Relaxed structures from a DFT study of a Ga dangling bond (backed by three N) near the interface of SiO2 on the polar faces of GaN

They can include metastable forms and reference structures, such as a clean host or a free molecule. Learned potentials proposed many of the starting structures, and made any amorphous part.

A reaction's end (ClGa79H6N75O73Si33, net moment 1 μB), relaxed in r2SCAN:
267
Lattice="11.4786 0 0 -0.4415 11.4701 0 0.483 -0.349 25.1699" pbc="T T T"
N 2.31 8.857 0.429
N 8.466 7.21 0.507
N 4.605 11.123 0.595
N 9.391 4.19 0.693
N 6.26 4.889 0.738
N 3.235 5.742 0.707
N 0.126 6.486 0.71
N 5.421 8.022 0.677
N 1.897 0.469 0.847
N 1.021 3.477 0.843
N 10.717 9.569 0.82
N 7.731 10.364 0.837
N 10.325 1.196 0.899
N 7.209 1.933 0.889
N 4.124 2.731 0.96
Ga 10.262 7.742 1.248
Ga 4.083 9.357 1.208
Ga 3.73 0.891 1.339
Ga 8.025 5.439 1.264
Ga 1.89 7.069 1.255
Ga 7.208 8.558 1.321
Ga 1.037 10.096 1.313
Ga 6.769 0.122 1.38
Ga 8.988 2.439 1.43
Ga 2.776 4.004 1.427
Ga 11.132 4.746 1.357
Ga 5.011 6.212 1.362
Ga 0.573 1.713 1.496
Ga 5.895 3.194 1.519
Ga 9.464 10.896 1.487
N 1.914 7.049 3.236
N 10.263 7.779 3.237
N 4.109 9.32 3.208
N 6.772 0.125 3.34
N 3.697 0.893 3.321
N 11.16 4.727 3.316
N 8.075 5.498 3.253
N 5.005 6.26 3.305
N 7.206 8.541 3.274
N 1.035 10.072 3.274
N 0.597 1.683 3.414
N 8.968 2.441 3.381
N 5.89 3.195 3.433
N 2.784 3.982 3.361
N 9.432 10.85 3.409
Ga 3.235 5.777 3.935
Ga 0.135 6.529 3.892
Ga 8.521 7.263 3.933
Ga 5.432 8.053 3.916
Ga 2.367 8.817 3.916
Ga 10.753 9.544 3.94
Ga 4.564 11.081 3.947
Ga 1.928 0.38 3.952
Ga 10.302 1.172 4.018
Ga 7.212 1.903 4.01
Ga 4.105 2.683 3.987
Ga 1.016 3.479 3.989
Ga 9.388 4.24 3.962
Ga 6.333 5.001 3.978
Ga 7.654 10.318 3.97
N 1.918 0.376 5.904
N 7.207 1.912 5.949
N 4.111 2.691 5.936
N 1.022 3.463 5.923
N 9.387 4.234 5.915
N 6.329 5 5.929
N 3.257 5.765 5.883
N 0.149 6.526 5.864
N 8.525 7.27 5.898
N 5.453 8.046 5.89
N 2.378 8.82 5.877
N 10.76 9.556 5.891
N 7.662 10.319 5.928
N 4.576 11.082 5.909
N 10.307 1.159 5.961
Ga 3.682 0.887 6.524
Ga 0.612 1.665 6.55
Ga 2.787 3.994 6.528
Ga 11.163 4.738 6.51
Ga 1.929 7.034 6.492
Ga 10.289 7.789 6.531
Ga 1.036 10.067 6.547
Ga 6.783 0.124 6.569
Ga 8.972 2.439 6.559
Ga 5.892 3.211 6.554
Ga 8.078 5.504 6.598
Ga 5.011 6.271 6.569
Ga 7.214 8.544 6.572
Ga 4.138 9.306 6.562
Ga 9.439 10.824 6.558
N 11.155 4.725 8.448
N 1.958 7.029 8.426
N 6.798 0.129 8.525
N 3.686 0.891 8.467
N 0.636 1.661 8.503
N 8.971 2.426 8.496
N 5.889 3.216 8.507
N 2.775 4.008 8.471
N 5.024 6.267 8.542
N 10.281 7.79 8.483
N 7.228 8.548 8.54
N 4.16 9.303 8.537
N 1.04 10.059 8.508
N 9.464 10.817 8.512
N 8.063 5.495 8.569
Ga 4.093 2.705 9.03
Ga 0.181 6.522 8.994
Ga 10.323 1.158 9.092
Ga 1.008 3.477 9.091
Ga 9.403 4.202 9.141
Ga 2.366 8.785 9.125
Ga 4.578 11.121 9.112
Ga 1.947 0.362 9.155
Ga 7.206 1.93 9.151
Ga 3.251 5.771 9.159
Ga 8.538 7.275 9.211
Ga 5.494 8.023 9.215
Ga 10.771 9.536 9.201
Ga 7.704 10.332 9.184
Ga 6.296 4.973 9.251
N 4.038 2.731 10.93
N 0.25 6.527 10.862
N 10.352 1.168 11.002
N 1.98 0.346 11.129
N 7.178 1.937 11.101
N 0.957 3.497 11.071
N 9.394 4.177 11.084
N 3.27 5.76 11.119
N 2.411 8.776 11.073
N 7.762 10.359 11.123
N 4.564 11.146 11.089
N 8.533 7.26 11.199
N 5.514 8.043 11.246
N 10.813 9.469 11.21
N 6.245 4.943 11.271
Ga 4.157 9.34 11.483
Ga 0.613 1.647 11.619
Ga 2.754 3.99 11.608
Ga 11.133 4.85 11.584
Ga 6.825 0.142 11.721
Ga 3.747 1.011 11.713
Ga 8.987 2.38 11.73
Ga 5.771 3.098 11.747
Ga 10.377 7.601 11.668
Ga 8.056 5.431 11.784
Ga 1.914 7.005 11.787
Ga 9.553 10.863 11.764
Ga 7.299 8.624 11.924
Ga 1.108 10.022 11.854
Ga 4.961 6.269 11.987
O 10.675 5.999 13.072
O 4.896 2.095 13.211
H 2.378 3.283 13.191
H 1.717 6.901 13.294
O 10.628 -0.107 13.414
O 6.092 11.227 13.435
O 8.9 1.916 13.475
O 8.218 5.272 13.571
O 1.435 9.718 13.605
Cl 1.54 1.802 13.69
O 7.414 8.961 13.722
O 4.754 6.355 13.808
Si 9.641 5.543 14.261
Si 9.679 0.813 14.371
Si 6.946 10.334 14.472
Si 4.957 2.454 14.82
O 6.068 3.647 14.899
O 3.155 8.111 14.925
Si 2.309 9.498 14.925
O 10.161 4.212 14.995
O 3.398 10.71 14.975
O 8.199 11.218 15.038
Si 3.88 6.679 15.135
O 3.516 3.009 15.318
O 2.726 5.511 15.3
O 9.635 6.801 15.285
O 10.539 1.634 15.499
O 5.374 1.198 15.738
O 5.897 10.141 15.708
O 0.96 3.512 15.886
Si 10.863 3.151 15.993
Si 2.477 4.062 15.99
O 7.362 5.84 16.036
Si 4.612 11.088 15.986
Si 6.774 4.317 16.196
O 1.425 9.543 16.265
Si 8.521 6.934 16.439
O 4.719 6.75 16.563
O 8.16 8.507 16.65
O 7.883 3.281 16.733
O 10.426 9.923 16.894
O 5.628 4.447 17.341
O 10.307 3.301 17.526
O 2.755 4.16 17.549
Si 0.429 9.615 17.509
Si 8.945 9.653 17.505
O 4.124 10.848 17.506
O 7.998 10.943 17.734
Si 5.255 5.936 17.888
O 9.114 6.459 17.87
Si 8.776 3.181 18.091
O 0.466 8.194 18.311
O 0.892 10.812 18.524
O 6.6 6.457 18.683
O 8.51 1.805 18.879
Si 4.8 -0.142 19.033
Si 7.934 0.305 19.04
Si 2.76 4.897 18.966
O 4.09 5.833 19.004
O 9.298 9.174 19.023
O 8.321 4.364 19.114
Si 8.125 5.977 19.066
O 6.343 0.291 19.179
O 1.452 5.828 19.163
O 3.928 1.204 19.285
Si 0.963 7.313 19.58
O 2.828 3.681 20.009
O 3.957 10.084 20.014
Si 1.144 -0.136 20.058
O 2.244 8.05 20.232
O 1.597 1.4 20.315
Si 3.068 2.118 20.318
Si 9.378 10.095 20.363
O 8.08 11.055 20.379
O 10.632 11.113 20.44
O 8.588 6.626 20.464
O 11.221 7.12 20.647
Si 2.819 9.385 20.941
O 1.601 10.445 21.064
Si 9.764 7.363 21.298
O 9.484 8.95 21.485
O 3.926 2.194 21.685
O 5.356 0.046 22.318
O 3.231 8.941 22.457
Si 4.83 1.478 22.799
O 9.669 6.75 22.823
O 5.734 8.962 23.392
O 4.935 4.48 23.49
O 11.075 4.585 23.529
O 1.124 7.646 23.504
O 6.047 2.241 23.563
O 9.788 2.225 23.611
O 8.375 4.412 23.624
O 2.338 5.043 23.552
O 6.981 6.562 23.646
O 1.133 1.192 23.725
O 7.799 -0.246 23.793
O 4.282 6.917 23.791
O 8.323 8.635 23.828
Si 2.29 8.702 23.775
Ga 5.611 10.704 23.762
O 9.923 10.651 23.817
Ga 0.77 5.895 23.918
Si 8.536 7.049 23.937
O 1.636 10.198 23.878
O 3.713 1.019 23.954
Si 9.803 3.765 24.037
Ga 6.615 4.006 23.956
Ga 10.867 0.892 24.095
Si 3.789 5.386 24.079
Si 5.744 7.563 24.075
Si 8.456 10.17 24.236
Si 2.318 0.276 24.257
H 7.664 1.551 25.032
H 1.512 3.074 24.989
H 11.147 9.341 24.973
H 4.694 2.407 25.115

A reaction's end (ClGa79H6N75O73Si33, net moment 1 μB), relaxed in r2SCAN:
267
Lattice="11.4786 0 0 -0.4415 11.4701 0 0.483 -0.349 25.1699" pbc="T T T"
N 2.305 8.841 0.417
N 8.459 7.197 0.5
N 4.597 11.105 0.579
N 9.384 4.176 0.676
N 6.255 4.873 0.725
N 3.231 5.725 0.689
N 0.121 6.471 0.692
N 5.414 8.005 0.661
N 1.887 0.453 0.832
N 1.014 3.461 0.827
N 10.709 9.551 0.803
N 7.72 10.35 0.825
N 10.317 1.182 0.885
N 7.2 1.917 0.874
N 4.115 2.714 0.946
Ga 1.885 7.049 1.243
Ga 10.255 7.724 1.238
Ga 4.077 9.338 1.198
Ga 3.721 0.873 1.328
Ga 11.126 4.729 1.344
Ga 8.019 5.423 1.256
Ga 7.199 8.543 1.312
Ga 1.027 10.078 1.3
Ga 6.759 0.107 1.37
Ga 8.978 2.423 1.416
Ga 2.768 3.988 1.413
Ga 5.004 6.195 1.352
Ga 0.565 1.697 1.485
Ga 5.886 3.177 1.506
Ga 9.456 10.88 1.471
N 8.062 5.475 3.241
N 1.904 7.022 3.221
N 10.252 7.755 3.222
N 4.099 9.295 3.194
N 6.76 0.103 3.327
N 3.685 0.869 3.305
N 2.773 3.958 3.345
N 11.149 4.704 3.301
N 4.994 6.235 3.292
N 7.195 8.517 3.261
N 1.024 10.046 3.257
N 0.586 1.661 3.401
N 8.955 2.419 3.364
N 5.877 3.172 3.417
N 9.421 10.826 3.39
Ga 1.916 0.354 3.935
Ga 9.376 4.216 3.947
Ga 3.224 5.75 3.928
Ga 0.125 6.506 3.881
Ga 8.51 7.239 3.923
Ga 5.421 8.027 3.906
Ga 2.355 8.79 3.902
Ga 10.74 9.52 3.926
Ga 4.552 11.056 3.934
Ga 10.287 1.149 4.001
Ga 7.199 1.882 3.998
Ga 4.093 2.658 3.975
Ga 1.007 3.457 3.979
Ga 6.32 4.975 3.972
Ga 7.644 10.295 3.956
N 0.135 6.5 5.85
N 1.9 0.342 5.882
N 10.285 1.129 5.94
N 7.189 1.887 5.934
N 4.096 2.658 5.921
N 1.011 3.438 5.911
N 9.37 4.207 5.896
N 6.312 4.966 5.922
N 3.243 5.729 5.876
N 8.51 7.24 5.886
N 5.441 8.011 5.877
N 2.362 8.784 5.858
N 10.742 9.525 5.875
N 7.65 10.288 5.909
N 4.561 11.049 5.892
Ga 6.771 0.095 6.547
Ga 3.663 0.853 6.509
Ga 0.592 1.633 6.523
Ga 8.956 2.413 6.545
Ga 2.779 3.955 6.53
Ga 11.145 4.712 6.49
Ga 1.916 6.998 6.483
Ga 10.273 7.76 6.523
Ga 4.123 9.27 6.542
Ga 1.019 10.032 6.528
Ga 9.423 10.795 6.546
Ga 5.87 3.177 6.555
Ga 8.062 5.474 6.588
Ga 4.996 6.238 6.562
Ga 7.2 8.515 6.561
N 3.658 0.838 8.443
N 11.127 4.701 8.422
N 1.944 6.983 8.419
N 6.79 0.096 8.492
N 0.608 1.627 8.464
N 8.954 2.402 8.479
N 5.861 3.175 8.51
N 2.77 3.953 8.48
N 5.004 6.226 8.537
N 10.263 7.756 8.477
N 7.213 8.516 8.529
N 4.141 9.253 8.509
N 1.018 10.012 8.482
N 9.447 10.784 8.5
N 8.041 5.464 8.556
Ga 0.973 3.44 9.043
Ga 0.162 6.487 8.985
Ga 1.909 0.323 9.135
Ga 10.305 1.13 9.076
Ga 7.192 1.893 9.136
Ga 4.079 2.622 9.062
Ga 9.382 4.175 9.132
Ga 2.346 8.748 9.103
Ga 4.565 11.079 9.076
Ga 6.28 4.935 9.248
Ga 3.236 5.726 9.155
Ga 8.518 7.241 9.205
Ga 5.479 7.984 9.198
Ga 10.753 9.503 9.192
Ga 7.686 10.304 9.174
N 0.234 6.495 10.857
N 10.32 1.147 10.982
N 4.013 2.59 10.979
N 0.922 3.473 11.002
N 4.578 11.078 11.011
N 1.879 0.284 11.073
N 7.168 1.903 11.078
N 9.373 4.159 11.079
N 3.246 5.677 11.146
N 2.391 8.729 11.056
N 7.749 10.33 11.119
N 8.513 7.228 11.196
N 5.499 7.988 11.233
N 10.786 9.428 11.215
N 6.236 4.912 11.261
Ga 4.147 9.299 11.43
Ga 2.718 3.865 11.457
Ga 0.583 1.614 11.628
Ga 11.118 4.814 11.573
Ga 6.785 0.109 11.68
Ga 8.964 2.354 11.706
Ga 5.762 3.066 11.738
Ga 10.355 7.566 11.656
Ga 8.04 5.401 11.8
Ga 1.898 6.959 11.776
Ga 1.086 9.991 11.816
Ga 9.542 10.848 11.753
Ga 3.656 0.831 11.85
Ga 7.28 8.597 11.909
Ga 4.95 6.223 11.983
O 10.685 5.975 13.076
O 5.08 2.342 13.302
H 1.721 6.93 13.293
O 10.656 -0.075 13.39
O 6.061 11.244 13.424
O 8.939 1.967 13.474
Cl 1.58 2.175 13.538
O 8.224 5.306 13.599
O 1.491 9.745 13.602
O 7.398 8.98 13.713
O 4.753 6.398 13.811
H 3.839 -0.157 14.099
Si 9.654 5.558 14.281
Si 9.718 0.854 14.351
Si 6.966 10.371 14.436
Si 5.03 2.633 14.873
Si 2.28 9.462 14.937
O 3.226 8.174 14.998
O 3.415 10.801 14.972
O 8.218 11.253 15
O 6.096 3.831 15.054
O 10.173 4.253 15.062
Si 3.918 6.694 15.159
O 2.723 5.571 15.313
O 9.674 6.84 15.292
O 3.557 3.081 15.377
O 10.566 1.66 15.504
O 5.413 1.298 15.737
O 5.927 10.208 15.712
Si 10.89 3.17 16.025
O 0.987 3.545 15.968
Si 2.494 4.12 16.02
Si 4.725 11.213 16.04
O 7.423 5.925 16.131
Si 6.839 4.414 16.339
O 1.486 9.636 16.302
Si 8.597 7.013 16.474
O 4.758 6.753 16.587
O 8.227 8.589 16.66
O 7.934 3.332 16.805
O 10.48 10.001 16.896
O 5.726 4.516 17.517
Si 0.462 9.677 17.542
Si 9 9.74 17.517
O 4.131 10.922 17.495
O 10.354 3.299 17.573
O 2.821 4.271 17.569
O 8.06 11.037 17.745
O 9.181 6.566 17.919
Si 5.301 6.019 17.964
Si 8.831 3.238 18.156
O 0.497 8.237 18.299
O 0.928 10.858 18.563
O 6.647 6.579 18.732
Si 4.823 -0.088 19.046
O 8.525 1.878 18.963
Si 2.806 4.979 18.997
O 9.363 9.265 19.033
Si 7.973 0.367 19.068
O 8.387 4.457 19.142
O 4.117 5.944 19.063
Si 8.172 6.07 19.097
O 6.375 0.32 19.154
O 1.482 5.886 19.193
O 3.96 1.26 19.287
Si 0.982 7.371 19.59
O 2.889 3.748 20.023
O 3.979 10.127 20.001
Si 1.177 -0.061 20.091
O 2.246 8.138 20.229
O 1.623 1.481 20.304
Si 3.102 2.182 20.324
Si 9.419 10.16 20.392
O 8.106 11.1 20.4
O 11.109 -0.284 20.479
O 8.61 6.708 20.503
O 11.242 7.181 20.652
Si 2.845 9.449 20.957
O 1.658 10.544 21.095
Si 9.799 7.422 21.332
O 9.53 9.011 21.507
O 3.95 2.219 21.692
O 5.363 0.046 22.302
O 3.249 8.971 22.461
Si 4.835 1.472 22.801
O 9.704 6.779 22.84
O 5.735 8.948 23.373
O 4.941 4.476 23.469
O 11.073 4.573 23.51
O 2.34 5.022 23.533
O 1.15 7.622 23.47
O 6.048 2.231 23.573
O 9.784 2.216 23.591
O 8.377 4.41 23.603
O 6.985 6.551 23.63
O 1.126 1.174 23.703
O 7.79 -0.258 23.777
O 4.278 6.906 23.771
O 8.313 8.626 23.815
Si 2.296 8.69 23.77
O 9.913 10.643 23.809
Ga 5.603 10.688 23.752
O 3.705 0.995 23.933
Ga 6.617 4.002 23.949
Ga 0.773 5.878 23.904
Si 8.537 7.042 23.935
O 1.616 10.176 23.872
Si 9.801 3.756 24.021
Ga 10.86 0.883 24.086
Si 3.788 5.372 24.061
Si 5.743 7.549 24.059
Si 2.308 0.257 24.243
Si 8.446 10.16 24.227
H 7.651 1.534 25.018
H 1.505 3.057 24.973
H 11.139 9.323 24.957
H 4.689 2.392 25.102

A reaction's end (ClGa79H6N75O73Si33, net moment 1 μB), relaxed in r2SCAN:
267
Lattice="11.4786 0 0 -0.4415 11.4701 0 0.483 -0.349 25.1699" pbc="T T T"
N 2.307 8.859 0.418
N 8.465 7.215 0.501
N 4.603 11.127 0.583
N 9.39 4.193 0.682
N 6.261 4.892 0.727
N 3.234 5.744 0.695
N 0.125 6.487 0.701
N 5.421 8.026 0.666
N 1.896 0.472 0.835
N 1.02 3.479 0.832
N 10.717 9.573 0.809
N 7.729 10.368 0.826
N 10.324 1.199 0.89
N 7.209 1.936 0.879
N 4.125 2.734 0.951
Ga 1.889 7.069 1.248
Ga 10.263 7.745 1.242
Ga 4.082 9.36 1.198
Ga 3.729 0.894 1.335
Ga 8.026 5.442 1.259
Ga 7.207 8.562 1.316
Ga 1.035 10.099 1.307
Ga 6.768 0.126 1.373
Ga 8.987 2.442 1.425
Ga 2.775 4.006 1.419
Ga 11.131 4.746 1.351
Ga 5.01 6.214 1.354
Ga 0.572 1.715 1.489
Ga 5.895 3.197 1.511
Ga 9.463 10.899 1.479
N 8.077 5.498 3.245
N 1.913 7.048 3.226
N 10.264 7.78 3.228
N 4.109 9.322 3.195
N 6.772 0.128 3.331
N 3.695 0.895 3.312
N 2.783 3.983 3.35
N 11.159 4.727 3.307
N 5.006 6.26 3.293
N 7.207 8.543 3.265
N 1.034 10.073 3.264
N 0.596 1.685 3.405
N 8.968 2.443 3.374
N 5.891 3.196 3.423
N 9.431 10.852 3.398
Ga 1.926 0.382 3.946
Ga 3.235 5.776 3.928
Ga 0.134 6.527 3.888
Ga 8.522 7.263 3.927
Ga 5.432 8.054 3.906
Ga 2.366 8.817 3.905
Ga 10.751 9.545 3.932
Ga 4.563 11.082 3.938
Ga 10.302 1.174 4.013
Ga 7.212 1.906 4.005
Ga 4.105 2.685 3.98
Ga 1.016 3.481 3.983
Ga 9.39 4.24 3.961
Ga 6.334 5.001 3.971
Ga 7.654 10.32 3.964
N 1.915 0.379 5.896
N 7.208 1.914 5.943
N 4.111 2.693 5.926
N 1.023 3.465 5.913
N 9.392 4.233 5.913
N 6.332 4.998 5.919
N 3.257 5.763 5.871
N 0.147 6.522 5.857
N 8.525 7.268 5.889
N 5.454 8.047 5.876
N 2.378 8.818 5.861
N 10.755 9.554 5.881
N 7.664 10.32 5.919
N 4.575 11.083 5.898
N 10.307 1.16 5.954
Ga 3.681 0.89 6.515
Ga 0.609 1.673 6.548
Ga 5.889 3.211 6.549
Ga 2.785 3.993 6.527
Ga 11.169 4.733 6.519
Ga 1.928 7.031 6.482
Ga 10.29 7.786 6.526
Ga 4.138 9.304 6.546
Ga 1.034 10.064 6.529
Ga 6.783 0.124 6.557
Ga 8.975 2.439 6.56
Ga 8.081 5.502 6.594
Ga 5.013 6.27 6.556
Ga 7.215 8.543 6.562
Ga 9.44 10.826 6.556
N 1.955 7.025 8.41
N 6.798 0.128 8.51
N 3.683 0.891 8.455
N 0.633 1.672 8.498
N 8.976 2.425 8.498
N 5.887 3.215 8.501
N 2.775 4.007 8.464
N 11.167 4.715 8.459
N 5.03 6.266 8.52
N 10.283 7.784 8.477
N 7.231 8.548 8.528
N 4.16 9.299 8.519
N 1.035 10.049 8.483
N 9.464 10.822 8.511
N 8.07 5.492 8.564
Ga 4.085 2.71 9.037
Ga 0.185 6.516 8.994
Ga 1.931 0.355 9.115
Ga 10.331 1.161 9.104
Ga 7.206 1.929 9.14
Ga 1.029 3.476 9.138
Ga 9.412 4.201 9.147
Ga 2.363 8.779 9.103
Ga 4.577 11.118 9.086
Ga 6.298 4.975 9.236
Ga 3.255 5.768 9.154
Ga 8.539 7.274 9.203
Ga 5.495 8.018 9.199
Ga 10.769 9.533 9.189
Ga 7.701 10.333 9.174
N 4.028 2.722 10.936
N 0.25 6.521 10.865
N 10.368 1.169 11.022
N 2.405 8.778 11.048
N 1.951 0.325 11.074
N 7.183 1.935 11.087
N 0.992 3.493 11.129
N 9.401 4.179 11.094
N 3.283 5.786 11.081
N 7.749 10.362 11.112
N 4.559 11.137 11.067
N 8.532 7.262 11.194
N 5.52 8.046 11.23
N 10.805 9.466 11.198
N 6.249 4.946 11.255
Ga 4.152 9.33 11.451
Ga 3.699 0.983 11.603
Ga 0.641 1.656 11.643
Ga 11.153 4.839 11.6
Ga 6.811 0.145 11.708
Ga 8.988 2.377 11.724
Ga 5.765 3.1 11.703
Ga 10.377 7.6 11.655
Ga 2.79 4.022 11.801
Ga 8.055 5.432 11.774
Ga 1.929 6.997 11.766
Ga 1.103 10.011 11.829
Ga 9.541 10.858 11.75
Ga 7.295 8.627 11.913
Ga 4.952 6.27 11.962
O 10.668 6.004 13.08
O 4.984 2.122 13.22
H 1.744 6.918 13.278
O 10.528 -0.172 13.436
O 6.067 11.237 13.428
O 8.87 1.923 13.477
O 8.191 5.303 13.574
O 1.451 9.671 13.577
Cl 1.551 1.422 13.743
O 7.401 8.976 13.717
O 4.785 6.41 13.803
Si 9.619 5.562 14.253
Si 9.628 0.802 14.37
Si 6.918 10.341 14.463
H 2.769 2.413 14.614
Si 5.051 2.437 14.788
Si 2.292 9.503 14.918
O 5.998 3.715 14.99
O 10.121 4.225 14.999
O 3.174 8.138 14.973
O 3.357 10.741 15.001
Si 3.925 6.72 15.13
O 8.13 11.251 15.077
O 3.411 2.953 15.205
O 2.766 5.533 15.287
O 9.626 6.811 15.294
O 10.504 1.634 15.49
O 5.86 10.135 15.696
O 5.337 1.215 15.774
O 0.935 3.527 15.832
Si 10.82 3.148 15.968
Si 2.403 4.144 15.982
Si 4.587 11.08 15.998
O 7.365 5.847 16.079
O 1.384 9.543 16.243
Si 6.776 4.338 16.27
Si 8.525 6.952 16.455
O 4.743 6.747 16.573
O 8.142 8.519 16.658
O 7.873 3.267 16.753
O 10.4 9.943 16.905
O 5.644 4.457 17.424
O 10.307 3.302 17.517
O 2.782 4.148 17.512
Si 0.409 9.627 17.5
Si 8.922 9.667 17.516
O 4.129 10.846 17.523
O 7.973 10.954 17.755
Si 5.264 5.962 17.921
O 9.12 6.485 17.888
Si 8.782 3.18 18.107
O 0.449 8.207 18.307
O 0.89 10.824 18.506
O 6.603 6.486 18.718
O 8.517 1.811 18.905
Si 2.755 4.897 18.947
Si 4.799 -0.141 19.05
O 4.071 5.846 19.005
O 9.274 9.177 19.029
Si 7.928 0.313 19.069
O 8.328 4.38 19.109
O 1.441 5.826 19.098
Si 8.134 5.996 19.084
O 6.336 0.31 19.206
O 3.918 1.204 19.277
Si 0.96 7.31 19.558
Si 1.139 -0.141 20.047
O 2.808 3.672 19.973
O 3.952 10.081 20.019
O 2.251 8.03 20.205
O 1.598 1.391 20.323
Si 3.064 2.116 20.315
Si 9.376 10.097 20.368
O 8.075 11.054 20.401
O 10.623 11.124 20.416
O 8.598 6.63 20.483
O 11.232 7.1 20.638
Si 2.81 9.367 20.932
O 1.581 10.416 21.041
Si 9.786 7.362 21.309
O 9.52 8.952 21.485
O 3.934 2.213 21.669
O 5.345 0.052 22.312
O 3.223 8.923 22.442
Si 4.829 1.488 22.792
O 9.686 6.756 22.831
O 5.729 8.966 23.378
O 6.052 2.247 23.549
O 4.934 4.481 23.479
O 11.078 4.582 23.517
O 2.339 5.053 23.535
O 1.115 7.651 23.497
O 9.786 2.228 23.597
O 8.377 4.417 23.61
O 6.985 6.567 23.635
O 1.129 1.192 23.71
O 7.795 -0.245 23.778
O 4.287 6.918 23.78
O 8.323 8.639 23.812
Si 2.286 8.701 23.77
Ga 5.607 10.708 23.755
O 9.919 10.656 23.803
O 3.704 1.041 23.94
Ga 6.616 4.012 23.95
Ga 0.768 5.897 23.913
Si 8.538 7.054 23.936
O 1.649 10.205 23.858
Si 9.803 3.768 24.028
Ga 10.864 0.896 24.089
Si 3.789 5.389 24.069
Si 5.746 7.567 24.065
Si 2.317 0.283 24.248
Si 8.453 10.174 24.226
H 7.666 1.554 25.022
H 1.51 3.075 24.978
H 11.145 9.342 24.962
H 4.691 2.409 25.106
